Relaxed structures: HfCoGe

One point defect at a time was put into HfCoGe: Ge-on-Co antisite (next to 3 Ge and 6 Hf); Co-on-Hf antisite. The perfect cell has 36 atoms. Its lattice was held, and the atoms relaxed.

HfCoGe (P-62c), relaxed in PBEsol:
{"group": "P-62c", "cell": {"a": 6.644, "c": 6.899}, "sites": [["Co", "2b", 0, 0, 0.25], ["Co", "4f", "1/3", "2/3", 0.0213], ["Ge", "6g", 0, 0.2623, 0], ["Hf", "6h", 0.0107, 0.606, 0.75]]}

A neutral Ge-on-Co antisite (next to 3 Ge and 6 Hf) in HfCoGe (P-62c), 36-atom cell, relaxed in PBEsol:
36
Lattice="6.6442 0 0 -3.3221 5.7541 0 0 0 13.7973" pbc="T T T"
Co 3.322 1.918 0.177
Hf -1.273 2.316 1.618
Hf 1.953 3.494 1.618
Hf -0.68 5.698 1.618
Co 0 0 1.695
Co 3.322 1.918 3.252
Ge 4.969 0.138 3.436
Ge 0.957 1.382 3.436
Ge 4.04 4.235 3.436
Ge 0 3.836 3.533
Co 0 0 5.194
Hf 2.67 0.11 5.294
Hf 5.214 2.258 5.294
Hf 2.082 3.386 5.294
Co 0 3.836 6.828
Ge 0.865 1.514 6.95
Ge -2.443 4.248 6.95
Ge 1.578 5.746 6.95
Co 3.322 1.918 7.12
Co 0 0 8.633
Hf -1.251 2.327 8.668
Hf 1.933 3.508 8.668
Hf -0.682 5.674 8.668
Co 3.322 1.918 10.149
Ge 4.899 0 10.35
Ge 0.873 1.511 10.35
Ge -2.45 4.243 10.35
Co 0 3.836 10.533
Hf 2.645 0.088 12.036
Hf 5.246 2.247 12.036
Hf 2.076 3.419 12.036
Co 0 0 12.055
Co 0 3.836 13.588
Ge 0.868 1.514 13.744
Ge -2.445 4.245 13.744
Ge 1.577 5.749 13.744

A neutral Co-on-Hf antisite in HfCoGe (P-62c), 36-atom cell, spin-polarized, relaxed in PBEsol:
36
Lattice="6.6442 0 0 -3.3221 5.7541 0 0 0 13.7973" pbc="T T T"
Ge 4.881 0.029 0.037
Ge 0.827 1.546 0.044
Ge 4.229 4.137 0.144
Co 3.341 1.91 0.263
Co 6.625 0.012 1.725
Co -1.063 2.268 1.725
Hf 1.859 3.483 1.725
Hf -0.669 5.674 1.725
Co 3.341 1.91 3.186
Ge 4.229 4.137 3.305
Ge 4.881 0.029 3.413
Ge 0.827 1.546 3.405
Co -0.009 3.848 3.613
Co -0.006 0.009 5.095
Hf 2.639 0.075 5.142
Hf 5.243 2.264 5.137
Hf 2.072 3.422 5.14
Co 0.001 3.845 6.697
Ge 4.899 0.006 6.88
Ge 0.87 1.518 6.877
Ge -2.454 4.255 6.867
Co 3.318 1.923 7.059
Co -0.003 0.009 8.623
Hf -1.263 2.344 8.623
Hf 1.936 3.502 8.623
Hf -0.678 5.688 8.623
Co 3.318 1.923 10.187
Ge 4.899 0.006 10.367
Ge 0.87 1.518 10.369
Ge -2.454 4.255 10.38
Co 0.001 3.845 10.55
Hf 2.639 0.075 12.105
Hf 5.243 2.264 12.109
Hf 2.072 3.422 12.106
Co -0.006 0.009 12.152
Co -0.009 3.848 13.634
